Relaxed structures: Sr2Pd4As3

One point defect at a time was put into Sr2Pd4As3: As vacancy (4-fold site); B interstitial. The perfect cell has 36 atoms. Its lattice was held, and the atoms relaxed.

Sr2Pd4As3 (C2), relaxed in r2SCAN:
{"group": "C2", "cell": {"a": 6.105, "b": 6.105, "c": 10.506, "beta": 106.89}, "sites": [["As", "2b", 0, 0.7501, 0.5], ["As", "4c", 0.072, 0.5001, 0.1443], ["Pd", "4c", 0.1951, 0.4998, 0.3906], ["Pd", "4c", 0.2496, 0.7501, 0.9993], ["Sr", "4c", 0.1284, 0, 0.257]]}

Sr2Pd4As3 (C2), relaxed in PBEsol:
{"group": "C2", "cell": {"a": 6.043, "b": 6.043, "c": 10.426, "beta": 106.85}, "sites": [["As", "2b", 0, 0.7501, 0.5], ["As", "4c", 0.072, 0.5001, 0.1443], ["Pd", "4c", 0.1948, 0.4998, 0.3903], ["Pd", "4c", 0.2498, 0.7501, 0.9995], ["Sr", "4c", 0.1281, 0, 0.2566]]}

A neutral As vacancy (4-fold site) in Sr2Pd4As3 (C2), 36-atom cell, relaxed in r2SCAN:
{"group": "C2", "cell": {"a": 12.211, "b": 12.211, "c": 10.506, "beta": 106.89}, "sites": [["As", "2b", 0, 0.3752, 0.5], ["As", "4c", 0.034, 0.7508, 0.1462], ["As", "4c", 0.035, 0.2498, 0.1429], ["As", "4c", 0.2107, 0.9988, 0.8528], ["As", "4c", 0.2132, 0.5007, 0.858], ["As", "4c", 0.2483, 0.1247, 0.4933], ["Pd", "4c", 0.0956, 0.7482, 0.3935], ["Pd", "4c", 0.0958, 0.2496, 0.3884], ["Pd", "4c", 0.1245, 0.1245, 0.9983], ["Pd", "4c", 0.1252, 0.8752, 0.004], ["Pd", "4c", 0.126, 0.6256, 0.0037], ["Pd", "4c", 0.1262, 0.3747, 0.0015], ["Pd", "4c", 0.1488, 0.0009, 0.606], ["Pd", "4c", 0.1505, 0.5016, 0.6121], ["Sr", "4c", 0.0645, 0.9982, 0.2576], ["Sr", "4c", 0.0662, 0.5007, 0.2585], ["Sr", "4c", 0.1853, 0.7514, 0.7425], ["Sr", "4c", 0.1867, 0.2496, 0.7409]]}

A neutral As vacancy (4-fold site) in Sr2Pd4As3 (C2), 36-atom cell, relaxed in PBEsol:
{"group": "C2", "cell": {"a": 12.086, "b": 12.086, "c": 10.426, "beta": 106.85}, "sites": [["As", "2b", 0, 0.3757, 0.5], ["As", "4c", 0.0349, 0.7503, 0.148], ["As", "4c", 0.0355, 0.2499, 0.1439], ["As", "4c", 0.21, 0.9993, 0.8486], ["As", "4c", 0.2132, 0.501, 0.8591], ["As", "4c", 0.2498, 0.1239, 0.501], ["Pd", "4c", 0.0917, 0.7557, 0.4011], ["Pd", "4c", 0.0967, 0.2486, 0.3901], ["Pd", "4c", 0.1243, 0.1245, 0.9969], ["Pd", "4c", 0.1252, 0.875, 0.0033], ["Pd", "4c", 0.1265, 0.6259, 0.0048], ["Pd", "4c", 0.1269, 0.3746, 0.0027], ["Pd", "4c", 0.1374, 0.9931, 0.5954], ["Pd", "4c", 0.1514, 0.5023, 0.6122], ["Sr", "4c", 0.0653, 0.9983, 0.2583], ["Sr", "4c", 0.0658, 0.5008, 0.2586], ["Sr", "4c", 0.1846, 0.7513, 0.7405], ["Sr", "4c", 0.1866, 0.25, 0.7408]]}

A neutral B interstitial in Sr2Pd4As3 (C2), 36-atom cell, relaxed in r2SCAN:
{"group": "C2", "cell": {"a": 12.211, "b": 12.211, "c": 10.506, "beta": 106.89}, "sites": [["As", "2b", 0, 0.369, 0.5], ["As", "2b", 0, 0.8717, 0.5], ["As", "4c", 0.0346, 0.2476, 0.1406], ["As", "4c", 0.0382, 0.7482, 0.1461], ["As", "4c", 0.2106, 0.5007, 0.8454], ["As", "4c", 0.2142, 0.0001, 0.8635], ["As", "4c", 0.2315, 0.1207, 0.5011], ["B", "2b", 0, 0.6511, 0.5], ["Pd", "4c", 0.0964, 0.2532, 0.3845], ["Pd", "4c", 0.0984, 0.7323, 0.4019], ["Pd", "4c", 0.1199, 0.5321, 0.5798], ["Pd", "4c", 0.1237, 0.8744, 0.001], ["Pd", "4c", 0.1243, 0.3748, 0.9952], ["Pd", "4c", 0.1245, 0.6243, 0.9993], ["Pd", "4c", 0.1257, 0.1224, 0.0046], ["Pd", "4c", 0.1519, 0.9912, 0.6192], ["Sr", "4c", 0.0648, 0.9956, 0.2571], ["Sr", "4c", 0.067, 0.4975, 0.2491], ["Sr", "4c", 0.1843, 0.249, 0.7467], ["Sr", "4c", 0.1896, 0.7525, 0.7515]]}

A neutral B interstitial in Sr2Pd4As3 (C2), 36-atom cell, relaxed in PBEsol:
{"group": "C2", "cell": {"a": 12.086, "b": 12.086, "c": 10.426, "beta": 106.85}, "sites": [["As", "2b", 0, 0.3693, 0.5], ["As", "2b", 0, 0.869, 0.5], ["As", "4c", 0.0348, 0.2478, 0.1409], ["As", "4c", 0.0382, 0.7482, 0.146], ["As", "4c", 0.2101, 0.5009, 0.8444], ["As", "4c", 0.2143, 0.9999, 0.8636], ["As", "4c", 0.231, 0.1196, 0.5011], ["B", "2b", 0, 0.6549, 0.5], ["Pd", "4c", 0.0974, 0.2538, 0.3845], ["Pd", "4c", 0.1007, 0.7334, 0.3992], ["Pd", "4c", 0.1197, 0.5328, 0.5815], ["Pd", "4c", 0.1238, 0.8747, 0.002], ["Pd", "4c", 0.1241, 0.6241, 0.9988], ["Pd", "4c", 0.1243, 0.375, 0.995], ["Pd", "4c", 0.1257, 0.1223, 0.0043], ["Pd", "4c", 0.1518, 0.9893, 0.6195], ["Sr", "4c", 0.0648, 0.9954, 0.257], ["Sr", "4c", 0.0673, 0.4977, 0.249], ["Sr", "4c", 0.1838, 0.2487, 0.7469], ["Sr", "4c", 0.1896, 0.7524, 0.7522]]}
